Relaxed point defects in CdBe4Te5 (I-4m2)

Each is one defect in a periodic cell, named by the atoms that it adds and removes. Nearby atoms may have rearranged, and its site needn't be the most stable one. Unless it was free, the lattice is the bulk crystal's, which may come from another functional.

P in place of one Te atom (Be36Cd9PTe44, charge +1), relaxed in r2SCAN+rVV10:
90
Lattice="12.2219 0 0 0 12.2219 0 6.1109 6.1109 14.8058" pbc="T T T"
Cd 8.193 4.048 0.039
Cd 12.199 4.068 0.017
Cd 8.178 8.129 0.002
Cd 4.071 8.211 0.003
Cd 8.129 12.145 0.024
Te 3.938 10.339 1.783
Te 8.161 1.989 1.889
Te 12.226 2.028 1.892
Te 4.087 2.246 1.933
Te 8.26 6.094 1.921
Te 12.334 6.115 1.891
Te 8.037 10.117 1.926
Te 12.129 10.197 1.87
Te 4.263 6.471 2.298
Be 10.193 2.018 3.246
Be 10.291 6.062 3.248
Be 5.911 9.942 3.187
Be 1.944 10.228 3.212
Be 10.106 10.191 3.229
Be 6.156 1.994 3.263
Be 2.012 2.086 3.265
Be 2.047 6.168 3.373
Be 6.414 6.098 3.49
P 5.533 7.954 4.106
Te 10.228 4.047 4.645
Te 10.195 8.13 4.609
Te 6.076 12.099 4.587
Te 2.019 12.246 4.622
Te 10.173 12.207 4.628
Te 6.18 4.007 4.702
Te 2.054 4.091 4.677
Te 14.144 8.216 4.665
Be 4.1 8.076 5.775
Be 8.212 4.014 6.043
Be 4.105 4.057 6.047
Be 4.073 12.2 5.997
Be 8.124 12.204 5.97
Be 12.21 12.229 6.016
Be 12.238 4.07 6.051
Be 12.187 8.17 6.071
Be 8.545 8.11 6.288
Te 4.105 10.113 7.292
Te 4.098 6.126 7.351
Te 8.146 6.07 7.422
Te 12.219 6.116 7.421
Te 8.125 10.175 7.388
Te 12.213 10.203 7.418
Te 4.085 14.232 7.393
Te 8.158 14.212 7.411
Te 12.229 14.251 7.412
Be 14.299 10.159 8.736
Be 6.088 6.114 8.793
Be 10.209 6.103 8.827
Be 14.288 6.111 8.765
Be 6.074 10.152 8.764
Be 10.194 10.194 8.803
Be 6.111 14.244 8.782
Be 10.196 14.239 8.79
Be 14.274 14.25 8.781
Te 6.11 12.199 10.149
Te 14.283 12.202 10.14
Te 6.101 8.146 10.173
Te 14.272 8.146 10.151
Te 10.191 8.161 10.182
Te 10.188 12.216 10.184
Te 6.114 16.287 10.167
Te 10.187 16.278 10.18
Te 14.267 16.294 10.161
Be 8.141 12.235 11.545
Be 12.246 12.24 11.538
Be 16.301 12.203 11.548
Be 12.248 8.148 11.553
Be 16.286 8.131 11.569
Be 8.141 8.156 11.553
Be 8.153 16.3 11.568
Be 12.227 16.297 11.567
Be 16.296 16.286 11.556
Te 8.122 6.134 12.906
Te 12.223 6.126 12.919
Te 16.266 6.092 12.92
Te 8.117 10.216 12.914
Te 12.293 10.213 12.903
Te 16.303 10.175 12.913
Te 16.301 14.237 12.897
Te 8.145 14.251 12.925
Te 12.232 14.254 12.928
Cd 10.219 10.154 14.682
Cd 18.31 6.12 14.79
Cd 10.164 6.326 14.778
Cd 18.317 14.263 14.802

P in place of one Te atom (Be72Cd18PTe89, charge -1), relaxed in r2SCAN+rVV10:
180
Lattice="-12.2219 -12.2219 0 -2.037 -10.1849 14.8058 -16.2958 8.1479 0" pbc="T T T"
Cd -20.357 -8.15 -0.001
Cd -20.386 -4.073 -0.001
Cd -16.295 -4.083 0.005
Cd -12.224 -4.114 0.007
Cd -8.155 -4.083 0.005
Cd -4.072 -4.062 0.004
Cd -20.387 0.002 0
Cd -16.302 0.009 0.003
Cd -12.219 -0.006 0.004
Cd -8.133 0.001 0
Cd -16.297 4.116 0.008
Cd -12.224 4.086 0.008
Cd -12.223 -11.933 0.225
Cd -12.224 -8.436 0.224
Te -16.226 -10.186 1.894
Te -24.445 -6.1 1.887
Te -20.369 -6.111 1.886
Te -16.292 -6.119 1.884
Te -12.221 -6.147 1.869
Te -8.151 -6.116 1.886
Te -24.515 -2.034 1.89
Te -20.393 -2.036 1.883
Te -16.303 -2.034 1.885
Te -12.222 -2.046 1.883
Te -8.15 -2.037 1.887
Te -4.072 -2.03 1.887
Te -20.369 2.041 1.886
Te -12.215 2.035 1.888
Te -8.127 2.037 1.887
Te -16.296 2.05 1.881
Te -16.295 6.148 1.87
P -12.221 -10.185 1.985
Be -14.031 -10.185 3.107
Be -10.411 -10.183 3.107
Be -18.284 -10.183 3.226
Be -26.499 -6.104 3.243
Be -22.411 -6.108 3.24
Be -18.325 -6.109 3.239
Be -14.238 -6.113 3.242
Be -10.205 -6.114 3.244
Be -6.117 -6.109 3.24
Be -22.457 -2.036 3.225
Be -18.347 -2.036 3.239
Be -14.259 -2.035 3.243
Be -10.186 -2.036 3.247
Be -6.106 -2.037 3.241
Be -2.016 -2.032 3.243
Be -18.331 2.04 3.245
Be -14.259 2.04 3.244
Be -10.172 2.038 3.243
Te -18.32 -12.219 4.629
Te -14.233 -12.206 4.605
Te -10.207 -12.204 4.604
Te -14.234 -8.161 4.602
Te -10.211 -8.161 4.605
Te -26.482 -8.149 4.634
Te -22.407 -8.147 4.635
Te -18.321 -8.147 4.629
Te -6.126 -8.148 4.628
Te -22.421 -4.07 4.63
Te -18.337 -4.071 4.634
Te -14.259 -4.068 4.633
Te -10.187 -4.069 4.636
Te -6.112 -4.073 4.636
Te -2.035 -4.076 4.635
Te -18.338 0 4.632
Te -14.261 0.002 4.634
Te -10.181 0.003 4.639
Be -20.357 -12.222 6.019
Be -16.262 -12.219 5.995
Be -12.219 -12.232 6.004
Be -28.517 -8.153 6.024
Be -16.262 -8.153 5.994
Be -8.18 -8.155 5.996
Be -24.447 -8.147 6.022
Be -20.361 -8.149 6.014
Be -12.223 -8.138 6.006
Be -24.476 -4.07 5.998
Be -20.379 -4.069 6.016
Be -16.293 -4.072 6.02
Be -12.223 -4.071 6.023
Be -8.15 -4.078 6.022
Be -4.07 -4.076 6.022
Be -20.381 -0.003 6.015
Be -16.299 -0.001 6.023
Be -12.223 0.001 6.025
Te -16.286 -14.255 7.398
Te -12.22 -14.264 7.406
Te -24.446 -10.184 7.409
Te -20.366 -10.184 7.404
Te -16.286 -10.186 7.392
Te -12.22 -10.186 7.392
Te -8.154 -10.186 7.395
Te -24.451 -6.107 7.403
Te -20.37 -6.11 7.398
Te -16.29 -6.115 7.395
Te -12.223 -6.105 7.409
Te -8.151 -6.12 7.399
Te -4.078 -6.117 7.405
Te -20.372 -2.035 7.406
Te -16.296 -2.037 7.409
Te -12.223 -2.035 7.411
Te -8.142 -2.039 7.407
Te -16.298 2.032 7.411
Be -18.32 -14.264 8.791
Be -14.253 -14.264 8.791
Be -10.19 -14.266 8.797
Be -26.484 -10.191 8.802
Be -22.406 -10.184 8.79
Be -18.321 -10.187 8.781
Be -14.249 -10.185 8.78
Be -10.188 -10.187 8.781
Be -6.117 -10.18 8.79
Be -22.407 -6.103 8.789
Be -18.328 -6.108 8.785
Be -14.259 -6.104 8.793
Be -10.185 -6.113 8.789
Be -6.113 -6.12 8.794
Be -2.04 -6.119 8.799
Be -18.333 -2.031 8.798
Be -14.261 -2.032 8.802
Be -10.182 -2.038 8.792
Te -18.323 -16.303 10.181
Te -14.26 -16.299 10.178
Te -26.489 -12.222 10.19
Te -22.405 -12.22 10.174
Te -18.329 -12.221 10.172
Te -14.255 -12.22 10.171
Te -10.183 -12.221 10.174
Te -26.49 -8.156 10.187
Te -10.184 -8.151 10.174
Te -6.103 -8.15 10.185
Te -22.41 -8.145 10.172
Te -18.33 -8.149 10.168
Te -14.256 -8.149 10.171
Te -22.398 -4.066 10.181
Te -18.33 -4.074 10.176
Te -14.266 -4.067 10.187
Te -10.182 -4.075 10.176
Te -18.333 -0.001 10.189
Be -20.364 -16.297 11.568
Be -16.283 -16.32 11.595
Be -12.236 -16.318 11.595
Be -28.52 -12.221 11.612
Be -24.447 -12.223 11.57
Be -20.368 -12.222 11.567
Be -16.291 -12.222 11.566
Be -12.218 -12.222 11.567
Be -8.144 -12.218 11.567
Be -24.448 -8.151 11.571
Be -20.369 -8.144 11.563
Be -16.292 -8.145 11.565
Be -12.218 -8.147 11.567
Be -8.143 -8.148 11.568
Be -4.072 -8.15 11.61
Be -20.355 -4.052 11.592
Be -16.307 -4.052 11.596
Be -12.222 -4.072 11.57
Te -24.461 -14.261 12.924
Te -20.375 -14.258 12.924
Te -16.299 -14.256 12.919
Te -12.225 -14.256 12.92
Te -8.15 -14.257 12.922
Te -24.459 -10.186 12.923
Te -20.378 -10.183 12.92
Te -16.297 -10.183 12.921
Te -12.216 -10.183 12.924
Te -8.135 -10.185 12.923
Te -20.369 -6.112 12.919
Te -16.295 -6.115 12.922
Te -12.219 -6.113 12.925
Te -8.136 -6.11 12.923
Te -16.218 -18.34 12.971
Te -12.307 -18.337 12.972
Te -3.993 -10.182 12.97
Te -16.38 -2.033 12.971
Cd -18.298 -18.357 14.801
Cd -10.225 -18.35 14.799
Cd -26.522 -14.236 14.8
Cd -6.074 -10.165 14.8

P in place of one Te atom (Be72Cd18PTe89, atomic moments summing to 0.6 μB), relaxed in r2SCAN+rVV10:
180
Lattice="-12.2219 -12.2219 0 -2.037 -10.1849 14.8058 -16.2958 8.1479 0" pbc="T T T"
Cd -20.357 -8.151 0.003
Cd -20.384 -4.073 0.001
Cd -16.302 -4.074 0.004
Cd -8.147 -4.082 0.006
Cd -4.076 -4.063 0.005
Cd -20.385 0.001 0.002
Cd -16.305 0.025 0
Cd -12.217 -0.026 0.003
Cd -8.132 0 0.001
Cd -12.217 4.076 0.008
Cd -12.225 -11.899 0.178
Cd -12.225 -8.474 0.178
Te -16.226 -10.184 1.897
Te -12.219 -6.197 1.871
Te -24.441 -6.108 1.888
Te -20.368 -6.112 1.888
Te -16.295 -6.111 1.884
Te -8.148 -6.118 1.889
Te -12.22 -2.085 1.882
Te -24.512 -2.038 1.895
Te -20.395 -2.036 1.886
Te -16.306 -2.019 1.885
Te -8.146 -2.039 1.89
Te -4.076 -2.026 1.888
Te -20.37 2.042 1.889
Te -12.211 2.017 1.889
Te -8.122 2.035 1.89
Te -16.296 2.086 1.879
Te -16.296 6.195 1.872
P -12.222 -10.185 2.037
Be -14.059 -10.182 3.133
Be -10.383 -10.182 3.132
Be -18.285 -10.183 3.234
Be -26.489 -6.091 3.239
Be -22.406 -6.109 3.244
Be -18.329 -6.108 3.242
Be -14.247 -6.126 3.237
Be -10.193 -6.128 3.244
Be -6.114 -6.11 3.245
Be -22.452 -2.036 3.232
Be -18.351 -2.032 3.24
Be -14.262 -2.04 3.237
Be -10.181 -2.044 3.245
Be -6.107 -2.036 3.247
Be -2.028 -2.016 3.24
Be -18.334 2.048 3.242
Be -14.255 2.043 3.237
Be -10.165 2.034 3.245
Te -18.321 -12.219 4.632
Te -14.238 -12.202 4.619
Te -10.202 -12.204 4.619
Te -14.239 -8.161 4.618
Te -10.207 -8.165 4.622
Te -26.485 -8.142 4.628
Te -22.404 -8.149 4.634
Te -18.323 -8.146 4.632
Te -6.123 -8.149 4.631
Te -22.418 -4.071 4.633
Te -18.337 -4.069 4.633
Te -14.256 -4.076 4.627
Te -10.188 -4.08 4.633
Te -6.111 -4.074 4.637
Te -2.032 -4.063 4.63
Te -18.337 0.007 4.63
Te -14.259 0.002 4.629
Te -10.18 -0.005 4.637
Be -20.357 -12.224 6.023
Be -16.274 -12.214 6.006
Be -12.219 -12.229 6.015
Be -16.275 -8.156 6.005
Be -8.167 -8.159 6.007
Be -28.517 -8.149 6.023
Be -24.444 -8.14 6.02
Be -20.361 -8.149 6.019
Be -12.224 -8.14 6.018
Be -24.462 -4.066 6.009
Be -20.376 -4.068 6.018
Be -16.295 -4.076 6.017
Be -12.222 -4.074 6.023
Be -8.148 -4.083 6.023
Be -4.07 -4.071 6.021
Be -20.378 -0.001 6.016
Be -16.298 -0.001 6.019
Be -12.22 0.002 6.024
Te -16.285 -14.255 7.401
Te -12.22 -14.264 7.41
Te -24.446 -10.181 7.405
Te -20.365 -10.185 7.405
Te -16.288 -10.186 7.401
Te -12.22 -10.186 7.401
Te -8.149 -10.187 7.402
Te -24.45 -6.107 7.407
Te -20.369 -6.108 7.399
Te -16.291 -6.113 7.398
Te -12.224 -6.104 7.413
Te -8.151 -6.121 7.402
Te -4.075 -6.114 7.402
Te -20.371 -2.033 7.405
Te -16.294 -2.037 7.404
Te -12.223 -2.037 7.409
Te -8.142 -2.044 7.407
Te -16.297 2.034 7.408
Be -18.321 -14.265 8.794
Be -14.254 -14.262 8.794
Be -10.189 -14.264 8.8
Be -26.483 -10.189 8.798
Be -22.405 -10.181 8.79
Be -18.325 -10.188 8.787
Be -14.252 -10.185 8.787
Be -10.185 -10.187 8.787
Be -6.111 -10.179 8.793
Be -22.403 -6.101 8.793
Be -18.33 -6.11 8.786
Be -14.262 -6.105 8.797
Be -10.183 -6.114 8.792
Be -6.11 -6.119 8.793
Be -2.04 -6.117 8.795
Be -18.333 -2.033 8.794
Be -14.261 -2.033 8.799
Be -10.181 -2.038 8.792
Te -18.322 -16.307 10.183
Te -14.259 -16.301 10.179
Te -26.487 -12.222 10.185
Te -22.405 -12.22 10.172
Te -18.329 -12.224 10.176
Te -14.255 -12.221 10.176
Te -10.182 -12.222 10.178
Te -26.491 -8.158 10.188
Te -10.184 -8.153 10.176
Te -22.409 -8.144 10.174
Te -18.329 -8.148 10.172
Te -14.257 -8.148 10.177
Te -6.103 -8.149 10.184
Te -22.396 -4.062 10.184
Te -18.329 -4.072 10.176
Te -14.267 -4.065 10.189
Te -10.182 -4.075 10.176
Te -18.331 -0.001 10.184
Be -20.365 -16.296 11.568
Be -16.281 -16.316 11.592
Be -12.237 -16.315 11.593
Be -28.517 -12.221 11.599
Be -24.445 -12.222 11.567
Be -20.369 -12.221 11.567
Be -16.292 -12.223 11.568
Be -12.218 -12.223 11.569
Be -8.142 -12.218 11.568
Be -24.447 -8.149 11.569
Be -20.369 -8.143 11.564
Be -16.294 -8.146 11.567
Be -12.218 -8.148 11.569
Be -8.142 -8.148 11.566
Be -4.073 -8.149 11.597
Be -20.353 -4.054 11.589
Be -16.309 -4.056 11.593
Be -12.221 -4.072 11.57
Te -24.456 -14.259 12.922
Te -20.377 -14.257 12.923
Te -16.302 -14.26 12.925
Te -12.223 -14.26 12.925
Te -8.149 -14.257 12.921
Te -24.456 -10.185 12.92
Te -20.379 -10.181 12.921
Te -16.297 -10.184 12.928
Te -12.216 -10.186 12.926
Te -8.136 -10.184 12.92
Te -20.372 -6.107 12.923
Te -16.293 -6.112 12.928
Te -12.216 -6.112 12.926
Te -8.138 -6.111 12.92
Te -16.238 -18.346 12.972
Te -12.286 -18.345 12.973
Te -4.013 -10.174 12.971
Te -16.362 -2.027 12.971
Cd -18.317 -18.353 14.801
Cd -10.204 -18.349 14.802
Cd -14.261 -14.329 14.803
Cd -26.504 -14.24 14.801
Cd -6.093 -10.165 14.802
Cd -18.335 -6.042 14.803
